Relaxed structures from a DFT study of these cases:
- the reaction C2H5O* + H2O → EtOH + OH* at a full inhibitor layer of ethanol (bound by EtOH → C2H5O* + ½ H2; 6.7 per nm²) on bare W(110)
- H2O adsorbed on a full inhibitor layer of ethanol (bound by EtOH → C2H5O* + ½ H2; 6.7 per nm²) on bare W(110)

They can include metastable forms and reference structures, such as a clean host or a free molecule. Learned potentials proposed many of the starting structures, and made any amorphous part.

A slab (C20H50O10W84), relaxed in r2SCAN+rVV10 with the first 42 atoms held:
164
Lattice="12.9382 0 0 -5.9863 11.47 0 0 0 27.5" pbc="T T F"
W 3.862 0.273 6
W 11.586 0.819 6
W 6.373 1.365 6
W 1.159 1.912 6
W 8.883 2.458 6
W 3.669 3.004 6
W -1.545 3.55 6
W 6.179 4.096 6
W 0.965 4.643 6
W 8.69 5.189 6
W 3.476 5.735 6
W -1.738 6.281 6
W 5.986 6.827 6
W 0.772 7.374 6
W 8.497 7.92 6
W 3.283 8.466 6
W -1.931 9.012 6
W 5.793 9.558 6
W 0.579 10.104 6
W -4.635 10.651 6
W 3.09 11.197 6
W 0 0 8.235
W 7.724 0.546 8.235
W 2.51 1.092 8.235
W 10.235 1.639 8.235
W 5.021 2.185 8.235
W -0.193 2.731 8.235
W 7.531 3.277 8.235
W 2.317 3.823 8.235
W 10.042 4.37 8.235
W 4.828 4.916 8.235
W -0.386 5.462 8.235
W 7.338 6.008 8.235
W 2.124 6.554 8.235
W -3.09 7.101 8.235
W 4.635 7.647 8.235
W -0.579 8.193 8.235
W 7.145 8.739 8.235
W 1.931 9.285 8.235
W -3.283 9.832 8.235
W 4.441 10.378 8.235
W -0.772 10.924 8.235
W 8.889 2.468 10.448
W 3.862 0.271 10.484
W 11.58 0.811 10.482
W 6.375 1.383 10.463
W 1.155 1.91 10.47
W 3.666 3.012 10.496
W -1.547 3.546 10.478
W 6.195 4.11 10.456
W 0.959 4.641 10.479
W 8.699 5.199 10.478
W 3.485 5.749 10.486
W -1.73 6.294 10.469
W 5.993 6.837 10.473
W 0.762 7.377 10.471
W 8.503 7.913 10.484
W 3.282 8.463 10.462
W -1.93 9.01 10.485
W 5.774 9.529 10.519
W 0.568 10.092 10.461
W -4.637 10.645 10.469
W 3.088 11.19 10.47
W 7.712 0.581 12.52
W 0.066 0.045 12.636
W 2.426 1.025 12.646
W 5.11 2.216 12.643
W -0.274 2.692 12.639
W 10.043 4.377 12.552
W 4.823 4.937 12.597
W 2.172 6.509 12.578
W 7.112 8.687 12.629
W 10.238 1.658 12.698
W 7.493 3.296 12.688
W 2.346 3.749 12.698
W -0.349 5.456 12.686
W 7.342 6.039 12.666
W -3.075 7.109 12.697
W -0.518 8.142 12.664
W 1.906 9.322 12.664
W -3.18 9.843 12.652
W 4.29 10.377 12.665
W -0.806 10.96 12.675
W 4.647 7.709 12.88
O 3.144 5.176 14.066
O 6.763 10.106 14.201
O 10.286 0.248 14.31
O 5.084 0.904 14.299
O 2.603 2.331 14.296
O -0.065 4.054 14.308
O -3.339 8.519 14.33
O 7.306 4.669 14.352
O 0.789 8.731 14.365
O 4.612 7.761 14.816
H 2.396 11.39 15.035
H 6.937 1.382 15.066
H -1.944 3.869 15.125
H 1.055 6.822 15.094
H 0.934 1.612 15.242
H 9.193 4.58 15.182
H -4.586 10.881 15.237
C 1.362 7.848 15.345
H 2.449 7.919 15.259
H -1.492 8.611 15.256
C 9.406 0.079 15.417
C 5.929 1.107 15.428
C 8.19 4.956 15.435
C 7.455 10.292 15.444
C 1.885 2.089 15.511
C -0.896 3.882 15.459
C 3.157 5.184 15.508
H 8.278 6.043 15.521
C -2.553 8.728 15.504
H 5.214 4.594 15.596
H 4.078 3.272 15.742
H 5.886 6.429 15.723
H 6.436 8.086 15.677
H 0.276 10.486 15.687
H 9.24 2.179 15.761
H 2.165 4.867 15.836
H 3.308 6.217 15.804
C 5.552 7.465 15.828
H 7.788 9.316 15.799
H -2.691 9.767 15.822
H 3.089 0.364 15.91
H -0.694 2.893 15.885
H 3.697 10.621 15.931
H 5.555 1.974 15.979
H 1.649 3.047 15.979
C 4.255 4.302 16.027
H -0.803 5.95 16.009
H 12.245 0.477 16.097
C 9.463 1.276 16.335
H -2.803 6.747 16.303
C -0.009 11.346 16.294
C 2.68 1.214 16.456
C -0.665 4.973 16.475
C 6.567 10.965 16.457
H 7.44 3.309 16.61
C -2.96 7.78 16.611
H 5.67 10.374 16.634
C 7.708 4.358 16.741
H 10.448 1.388 16.788
C 0.958 8.172 16.769
H -0.976 11.142 16.757
H 3.51 1.748 16.916
H 0.341 4.928 16.898
H -4.012 7.904 16.877
H -0.124 8.204 16.898
H 6.714 0.002 17.091
H 8.727 1.18 17.137
H 4.321 4.375 17.117
H 6.838 4.889 17.13
H 1.377 9.123 17.097
C 4.975 7.707 17.212
H 2.031 0.849 17.255
H -1.381 4.877 17.296
H 4.525 8.7 17.275
H 1.351 7.389 17.425
H 7.096 11.077 17.406
H 8.505 4.418 17.487
H 4.207 6.978 17.474
H -2.36 7.968 17.505
H 5.768 7.643 17.962

A slab (C20H52O11W84), relaxed in r2SCAN+rVV10 with the first 42 atoms held:
167
Lattice="12.9382 0 0 -5.9863 11.47 0 0 0 27.5" pbc="T T F"
W 3.862 0.273 6
W 11.586 0.819 6
W 6.373 1.365 6
W 1.159 1.912 6
W 8.883 2.458 6
W 3.669 3.004 6
W -1.545 3.55 6
W 6.179 4.096 6
W 0.965 4.643 6
W 8.69 5.189 6
W 3.476 5.735 6
W -1.738 6.281 6
W 5.986 6.827 6
W 0.772 7.374 6
W 8.497 7.92 6
W 3.283 8.466 6
W -1.931 9.012 6
W 5.793 9.558 6
W 0.579 10.104 6
W -4.635 10.651 6
W 3.09 11.197 6
W 0 0 8.235
W 7.724 0.546 8.235
W 2.51 1.092 8.235
W 10.235 1.639 8.235
W 5.021 2.185 8.235
W -0.193 2.731 8.235
W 7.531 3.277 8.235
W 2.317 3.823 8.235
W 10.042 4.37 8.235
W 4.828 4.916 8.235
W -0.386 5.462 8.235
W 7.338 6.008 8.235
W 2.124 6.554 8.235
W -3.09 7.101 8.235
W 4.635 7.647 8.235
W -0.579 8.193 8.235
W 7.145 8.739 8.235
W 1.931 9.285 8.235
W -3.283 9.832 8.235
W 4.441 10.378 8.235
W -0.772 10.924 8.235
W 3.86 0.284 10.474
W 11.578 0.807 10.479
W 6.372 1.372 10.466
W 1.162 1.919 10.47
W 8.883 2.461 10.45
W 3.664 3.003 10.498
W -1.547 3.546 10.474
W 6.18 4.09 10.482
W 0.963 4.645 10.485
W 8.693 5.198 10.469
W 3.483 5.75 10.49
W -1.727 6.298 10.46
W 5.986 6.835 10.465
W 0.768 7.375 10.475
W 8.506 7.912 10.467
W 3.288 8.468 10.474
W -1.93 9.014 10.48
W 5.771 9.529 10.514
W 0.577 10.092 10.452
W -4.637 10.652 10.463
W 3.094 11.183 10.476
W 7.693 0.571 12.52
W 10.049 4.389 12.533
W 0.053 0.062 12.607
W 2.458 1.02 12.646
W -0.287 2.702 12.639
W 4.801 4.937 12.592
W 7.335 6.05 12.647
W 2.17 6.487 12.616
W 7.096 8.683 12.584
W -3.231 9.833 12.645
W -0.803 10.918 12.64
W 10.234 1.664 12.688
W 7.525 3.307 12.685
W 2.345 3.755 12.714
W -0.355 5.462 12.693
W -3.084 7.121 12.67
W -0.503 8.125 12.659
W 1.927 9.308 12.667
W 4.313 10.381 12.745
W 5.129 2.19 12.777
W 4.617 7.663 12.883
O 6.376 10.135 14.044
O 3.068 5.157 14.157
O 10.124 0.338 14.337
O 2.443 2.314 14.294
O -0.156 4.061 14.328
O 7.423 4.745 14.347
O -3.396 8.483 14.336
O 0.754 8.899 14.388
O 5.145 1.949 14.821
O 4.628 7.677 14.823
O -0.755 10.984 14.79
H 8.12 0.344 14.897
H 5.254 0.549 14.956
H 0.049 10.476 15.011
H 0.702 1.585 15.095
H 10.912 3.644 15.064
H 9.359 4.752 15.082
C 9.136 0.243 15.347
C 8.369 5.163 15.333
H 8.47 6.252 15.261
H -1.597 8.218 15.312
H -4.981 10.352 15.319
C 1.669 1.983 15.444
H 7.104 2.253 15.367
C -1.023 3.887 15.448
H 2.312 8.071 15.441
C 6.912 10.044 15.386
H 0.787 7.158 15.488
H 6.503 7.184 15.518
C 1.223 8.161 15.523
C -2.573 8.69 15.492
H 1.652 4.983 15.599
C 2.718 5.213 15.563
H 5.329 5.905 15.577
H -2.387 9.757 15.602
H 2.669 0.106 15.671
C 6.089 2.468 15.736
H 6.001 3.552 15.749
H -1.356 5.984 15.75
C 5.446 6.981 15.737
H 6.891 8.992 15.666
H 3.185 10.703 15.773
H 9.289 2.294 15.912
H 3.727 3.353 15.918
H 2.863 6.247 15.87
H 1.471 2.896 16.009
H -0.69 3.007 16.009
H 12.129 0.451 16.085
C 2.384 0.959 16.292
C -1.062 5.109 16.336
C 9.334 1.314 16.392
C 3.511 4.277 16.446
C 6.157 10.873 16.385
H 5.132 10.525 16.487
H 3.293 1.365 16.726
H -3.271 7.052 16.731
H 4.448 4.715 16.784
C 7.991 4.782 16.751
H -0.093 5.308 16.8
C -3.206 8.138 16.751
C 0.856 8.864 16.815
H 10.301 1.215 16.883
H 8.045 3.709 16.916
H -4.209 8.544 16.901
H -0.224 8.976 16.922
H 1.312 9.857 16.866
H 6.985 5.121 16.999
H 1.73 0.615 17.096
H 5.942 0.8 17.125
H 8.551 1.252 17.149
C 5.891 1.892 17.128
H -1.792 4.959 17.136
C 5.108 7.373 17.163
H 2.923 4.043 17.338
H 5.255 8.443 17.312
H 8.686 5.262 17.444
H 4.068 7.141 17.401
H 6.648 10.786 17.359
H 4.927 2.185 17.544
H -2.597 8.421 17.614
H 1.225 8.287 17.667
H 6.662 2.264 17.804
H 5.747 6.84 17.872

A slab (C20H52O11W84), relaxed in r2SCAN+rVV10 with the first 42 atoms held:
167
Lattice="12.9382 0 0 -5.9863 11.47 0 0 0 27.5" pbc="T T F"
W 3.862 0.273 6
W 11.586 0.819 6
W 6.373 1.365 6
W 1.159 1.912 6
W 8.883 2.458 6
W 3.669 3.004 6
W -1.545 3.55 6
W 6.179 4.096 6
W 0.965 4.643 6
W 8.69 5.189 6
W 3.476 5.735 6
W -1.738 6.281 6
W 5.986 6.827 6
W 0.772 7.374 6
W 8.497 7.92 6
W 3.283 8.466 6
W -1.931 9.012 6
W 5.793 9.558 6
W 0.579 10.104 6
W -4.635 10.651 6
W 3.09 11.197 6
W 0 0 8.235
W 7.724 0.546 8.235
W 2.51 1.092 8.235
W 10.235 1.639 8.235
W 5.021 2.185 8.235
W -0.193 2.731 8.235
W 7.531 3.277 8.235
W 2.317 3.823 8.235
W 10.042 4.37 8.235
W 4.828 4.916 8.235
W -0.386 5.462 8.235
W 7.338 6.008 8.235
W 2.124 6.554 8.235
W -3.09 7.101 8.235
W 4.635 7.647 8.235
W -0.579 8.193 8.235
W 7.145 8.739 8.235
W 1.931 9.285 8.235
W -3.283 9.832 8.235
W 4.441 10.378 8.235
W -0.772 10.924 8.235
W 3.861 0.284 10.473
W 11.577 0.807 10.479
W 6.372 1.372 10.465
W 1.163 1.92 10.469
W 8.882 2.461 10.451
W 3.664 3.004 10.499
W -1.547 3.547 10.473
W 6.18 4.092 10.481
W 0.963 4.645 10.486
W 8.693 5.198 10.468
W 3.482 5.75 10.49
W -1.727 6.298 10.46
W 5.985 6.836 10.466
W 0.768 7.374 10.477
W 8.506 7.912 10.467
W 3.288 8.468 10.476
W -1.929 9.014 10.481
W 5.769 9.529 10.513
W 0.576 10.092 10.452
W -4.636 10.652 10.462
W 3.094 11.183 10.477
W 7.695 0.57 12.52
W 10.053 4.39 12.531
W 0.053 0.063 12.602
W 2.46 1.018 12.643
W -0.283 2.701 12.637
W 4.803 4.939 12.593
W 7.337 6.053 12.647
W 2.173 6.484 12.618
W 7.097 8.684 12.581
W -3.229 9.835 12.649
W -0.8 10.921 12.641
W 10.235 1.663 12.689
W 7.523 3.307 12.682
W 2.346 3.753 12.72
W -0.355 5.461 12.696
W -3.086 7.125 12.67
W -0.503 8.124 12.66
W 1.929 9.306 12.668
W 4.315 10.381 12.748
W 5.132 2.195 12.772
W 4.618 7.66 12.887
O 6.357 10.142 14.032
O 3.065 5.154 14.164
O 10.123 0.342 14.341
O 2.462 2.298 14.294
O -0.136 4.051 14.331
O 7.47 4.739 14.343
O -3.387 8.487 14.339
O 0.742 8.891 14.382
O 5.158 1.955 14.826
O 4.644 7.665 14.828
O -0.738 11.005 14.788
H 8.117 0.362 14.898
H 5.264 0.583 14.951
H 0.066 10.5 15.011
H 0.731 1.552 15.1
H 10.972 3.528 15.099
H 9.404 4.576 15.055
H 8.673 6.168 15.199
C 9.131 0.249 15.349
C 8.466 5.097 15.303
H -5 10.368 15.299
C 1.702 1.942 15.447
H 7.116 2.266 15.373
H -1.705 7.93 15.391
H 2.291 8.058 15.444
C 6.9 10.04 15.371
C -0.979 3.847 15.467
H 0.765 7.146 15.475
H 6.524 7.165 15.512
C 1.202 8.148 15.517
C -2.549 8.623 15.5
H -2.134 9.63 15.524
H 2.699 0.053 15.642
H 1.65 4.968 15.607
C 2.715 5.205 15.57
H 5.348 5.887 15.568
H 6.901 8.984 15.635
C 6.1 2.482 15.739
H 6.011 3.566 15.747
H -1.488 5.912 15.747
C 5.466 6.963 15.734
H 3.171 10.704 15.766
H 9.291 2.293 15.937
H 3.726 3.345 15.927
H 2.855 6.239 15.879
H 1.513 2.844 16.032
H -0.581 3.005 16.042
H 12.112 0.43 16.112
C 2.425 0.903 16.271
C -1.093 5.079 16.333
C 9.335 1.308 16.405
C 6.142 10.846 16.387
C 3.514 4.273 16.451
H 5.117 10.492 16.483
H 3.34 1.3 16.7
C 8.069 4.793 16.735
H 4.453 4.711 16.78
H -0.128 5.373 16.753
H -3.795 7.367 16.763
C -3.309 8.343 16.78
C 0.825 8.847 16.809
H 10.302 1.2 16.893
H 8.023 3.725 16.932
H -0.256 8.964 16.904
H 1.285 9.838 16.868
H 7.101 5.233 16.978
H -4.07 9.102 16.967
H 1.777 0.556 17.081
H 5.951 0.819 17.133
C 5.9 1.911 17.133
H 8.554 1.239 17.163
H -1.775 4.88 17.164
C 5.131 7.348 17.162
H 2.93 4.044 17.348
H 5.283 8.417 17.318
H 8.814 5.225 17.407
H 4.089 7.119 17.398
H 6.634 10.739 17.358
H 4.935 2.205 17.546
H -2.612 8.356 17.624
H 1.183 8.265 17.662
H 6.67 2.286 17.81
H 5.766 6.809 17.87

A slab (C20H50O10W84), relaxed in r2SCAN+rVV10 with the first 42 atoms held:
164
Lattice="12.9382 0 0 -5.9863 11.47 0 0 0 27.5" pbc="T T F"
W 3.862 0.273 6
W 11.586 0.819 6
W 6.373 1.365 6
W 1.159 1.912 6
W 8.883 2.458 6
W 3.669 3.004 6
W -1.545 3.55 6
W 6.179 4.096 6
W 0.965 4.643 6
W 8.69 5.189 6
W 3.476 5.735 6
W -1.738 6.281 6
W 5.986 6.827 6
W 0.772 7.374 6
W 8.497 7.92 6
W 3.283 8.466 6
W -1.931 9.012 6
W 5.793 9.558 6
W 0.579 10.104 6
W -4.635 10.651 6
W 3.09 11.197 6
W 0 0 8.235
W 7.724 0.546 8.235
W 2.51 1.092 8.235
W 10.235 1.639 8.235
W 5.021 2.185 8.235
W -0.193 2.731 8.235
W 7.531 3.277 8.235
W 2.317 3.823 8.235
W 10.042 4.37 8.235
W 4.828 4.916 8.235
W -0.386 5.462 8.235
W 7.338 6.008 8.235
W 2.124 6.554 8.235
W -3.09 7.101 8.235
W 4.635 7.647 8.235
W -0.579 8.193 8.235
W 7.145 8.739 8.235
W 1.931 9.285 8.235
W -3.283 9.832 8.235
W 4.441 10.378 8.235
W -0.772 10.924 8.235
W 3.87 0.29 10.483
W 11.582 0.81 10.483
W 6.38 1.385 10.454
W 1.163 1.913 10.471
W 8.89 2.463 10.45
W 3.666 3.004 10.508
W -1.547 3.543 10.474
W 6.178 4.086 10.485
W 0.958 4.642 10.476
W 8.693 5.195 10.474
W 3.486 5.751 10.486
W -1.734 6.292 10.465
W 5.993 6.835 10.467
W 0.764 7.374 10.469
W 8.502 7.913 10.482
W 3.287 8.469 10.467
W -1.939 9.001 10.472
W 5.778 9.531 10.525
W 0.575 10.094 10.451
W -4.634 10.648 10.471
W 3.096 11.189 10.469
W 7.671 0.579 12.531
W 10.039 4.38 12.55
W 0.079 0.054 12.631
W -0.278 2.692 12.634
W 4.813 4.975 12.579
W 2.171 6.509 12.583
W 7.107 8.688 12.618
W -0.78 10.918 12.557
W 2.467 1.018 12.662
W 10.232 1.658 12.696
W 7.524 3.303 12.675
W 2.331 3.762 12.689
W -0.353 5.459 12.685
W 7.331 6.04 12.665
W -3.082 7.105 12.684
W -0.516 8.119 12.667
W 1.907 9.33 12.657
W -3.176 9.833 12.656
W 4.282 10.396 12.702
W 5.143 2.139 12.878
W 4.63 7.706 12.884
O 3.114 5.175 14.075
O 6.689 10.118 14.167
O 10.245 0.292 14.333
O 2.499 2.361 14.282
O -0.133 4.059 14.316
O -3.342 8.502 14.333
O 0.721 8.823 14.337
O 7.253 4.67 14.36
O 5.163 2.032 14.767
O 4.563 7.792 14.817
H 8.289 0.16 14.991
H 10.899 3.866 15.068
H 9.162 4.804 15.147
H 0.827 1.634 15.207
H 2.311 7.899 15.242
H -4.665 10.851 15.242
H 0.778 7.003 15.304
H -1.49 8.48 15.253
C 9.316 0.17 15.404
C -1 3.881 15.435
C 8.134 5.109 15.4
H 8.135 6.206 15.394
C 1.232 7.995 15.393
C 7.371 10.263 15.426
H 0.128 11.066 15.404
H 7.057 1.938 15.501
C 1.78 2.106 15.488
C 2.988 5.249 15.512
C -2.536 8.695 15.499
H 1.962 4.96 15.746
H 5.779 6.401 15.709
H 6.388 8.036 15.704
H 7.698 9.274 15.747
C 6.031 1.715 15.82
H 3.123 6.294 15.77
C 5.48 7.445 15.833
H -2.585 9.754 15.777
H 2.969 0.367 15.866
H 9.368 2.256 15.868
H -0.813 2.89 15.862
H 5.014 4.66 15.868
H 3.478 10.659 15.873
H 1.548 3.059 15.967
H 3.875 3.35 15.959
H -0.954 5.945 16.01
C 5.917 0.268 16.247
H 12.222 0.459 16.151
C 4.01 4.394 16.201
C 2.562 1.212 16.424
C 9.477 1.302 16.392
H -2.945 6.771 16.367
C -0.813 4.964 16.469
H 5.546 10.356 16.549
C 6.479 10.909 16.45
H 4.932 0.039 16.649
C -3.003 7.822 16.643
H 5.796 2.38 16.664
H 7.789 3.524 16.835
C 7.758 4.609 16.778
C 0.977 8.583 16.764
H 10.454 1.279 16.874
H 3.393 1.733 16.896
H 0.18 4.929 16.921
H -4.033 8.047 16.931
H -0.079 8.802 16.927
H 1.544 9.503 16.905
H 6.654 0.06 17.025
H 6.764 4.944 17.076
H 1.904 0.836 17.211
H 8.712 1.239 17.169
C 4.898 7.682 17.216
H 3.945 4.541 17.283
H -1.552 4.846 17.267
H 4.492 8.692 17.296
H 6.975 10.928 17.424
H 8.477 5.008 17.5
H 4.098 6.98 17.452
H 1.301 7.865 17.524
H -2.364 7.981 17.516
H 5.679 7.567 17.972

A slab (C18H46O10W84), relaxed in r2SCAN+rVV10 with the first 42 atoms held:
158
Lattice="12.9382 0 0 -5.9863 11.47 0 0 0 27.5" pbc="T T F"
W 3.862 0.273 6
W 11.586 0.819 6
W 6.373 1.365 6
W 1.159 1.912 6
W 8.883 2.458 6
W 3.669 3.004 6
W -1.545 3.55 6
W 6.179 4.096 6
W 0.965 4.643 6
W 8.69 5.189 6
W 3.476 5.735 6
W -1.738 6.281 6
W 5.986 6.827 6
W 0.772 7.374 6
W 8.497 7.92 6
W 3.283 8.466 6
W -1.931 9.012 6
W 5.793 9.558 6
W 0.579 10.104 6
W -4.635 10.651 6
W 3.09 11.197 6
W 0 0 8.235
W 7.724 0.546 8.235
W 2.51 1.092 8.235
W 10.235 1.639 8.235
W 5.021 2.185 8.235
W -0.193 2.731 8.235
W 7.531 3.277 8.235
W 2.317 3.823 8.235
W 10.042 4.37 8.235
W 4.828 4.916 8.235
W -0.386 5.462 8.235
W 7.338 6.008 8.235
W 2.124 6.554 8.235
W -3.09 7.101 8.235
W 4.635 7.647 8.235
W -0.579 8.193 8.235
W 7.145 8.739 8.235
W 1.931 9.285 8.235
W -3.283 9.832 8.235
W 4.441 10.378 8.235
W -0.772 10.924 8.235
W 3.84 0.278 10.446
W 3.305 8.465 10.44
W 11.578 0.811 10.482
W 6.38 1.385 10.473
W 1.156 1.916 10.466
W 8.878 2.462 10.477
W 3.673 3.017 10.476
W -1.549 3.539 10.475
W 6.197 4.112 10.464
W 0.966 4.645 10.479
W 8.702 5.194 10.486
W 3.489 5.75 10.477
W -1.73 6.288 10.469
W 6.003 6.839 10.469
W 0.767 7.375 10.461
W 8.509 7.915 10.502
W -1.927 9.005 10.487
W 5.783 9.535 10.525
W 0.577 10.113 10.47
W -4.64 10.641 10.479
W 3.083 11.211 10.486
W 2.485 1.017 12.612
W 4.962 2.308 12.607
W -0.206 2.652 12.615
W 10.082 4.364 12.573
W 4.82 5.054 12.589
W 2.226 6.572 12.575
W 1.975 9.262 12.601
W -0.829 10.945 12.583
W 0.106 0.04 12.663
W 7.621 0.65 12.668
W 10.238 1.663 12.697
W 7.42 3.284 12.696
W -0.319 5.464 12.656
W 7.374 6.058 12.688
W -3.056 7.08 12.705
W -0.463 8.103 12.673
W 7.12 8.69 12.66
W -3.125 9.824 12.687
W 4.294 10.413 12.655
W 2.29 3.789 12.779
W 4.678 7.759 12.922
O 3.287 2.274 14.132
O 3.146 5.223 14.085
O 0.445 3.988 14.159
O 10.432 0.252 14.31
O 7.305 4.637 14.32
O -3.204 8.464 14.332
O 0.782 8.926 14.346
O 7.047 10.112 14.261
O 0.414 11.441 14.25
H 0.624 10.541 14.594
O 4.542 7.806 14.848
H 9.162 4.551 15.223
H -1.357 8.278 15.229
H -4.126 10.655 15.171
H 8.614 0.129 15.292
H -0.946 3.05 15.34
H 2.329 8.086 15.407
H 4.294 0.122 15.523
C 9.688 0.134 15.522
H 2.125 1.333 15.539
C 3.067 1.885 15.517
C -0.047 3.658 15.487
C 8.098 4.692 15.497
C 3.164 5.234 15.528
C 1.251 8.239 15.516
C -2.393 8.508 15.504
C -5.122 10.285 15.454
H 4.785 3.821 15.566
H 0.76 7.263 15.556
H -0.994 5.56 15.667
H -0.017 0.721 15.846
H 5.274 5.488 15.784
H 2.965 6.256 15.845
H 5.796 9.075 15.8
H 9.837 2.222 15.943
H 2.343 4.6 15.864
H 8.007 5.699 15.918
H 6.255 7.38 15.905
C 5.396 8.071 15.932
H 7.939 9.306 15.921
H -2.405 9.531 15.899
H 5.157 1.589 15.959
H 7.617 2.663 16.008
H 0.707 3.039 15.978
C 4.499 4.764 16.032
H 3.948 10.632 15.97
C 4.204 1.065 16.061
H 2.941 2.797 16.1
H -2.886 6.517 16.116
C -0.383 4.894 16.282
C -5.791 11.264 16.385
C 10.009 1.276 16.46
C 7.652 3.643 16.492
C -2.883 7.521 16.538
H 0.504 5.436 16.61
H 1.485 10.016 16.724
H 11.043 1.249 16.797
C 0.96 9.058 16.758
H 6.204 10.872 16.769
H 6.663 3.866 16.886
H -3.897 7.755 16.87
H -0.108 9.26 16.865
H 4.024 0.863 17.121
H 4.469 4.626 17.117
H 0.849 0.014 17.234
H -0.962 4.613 17.166
H 9.355 1.236 17.335
H 8.352 3.596 17.328
C 4.673 8 17.264
H 3.84 8.706 17.286
H -2.223 7.53 17.41
H 4.284 7.004 17.476
H 1.299 8.519 17.647
H 5.365 8.269 18.067
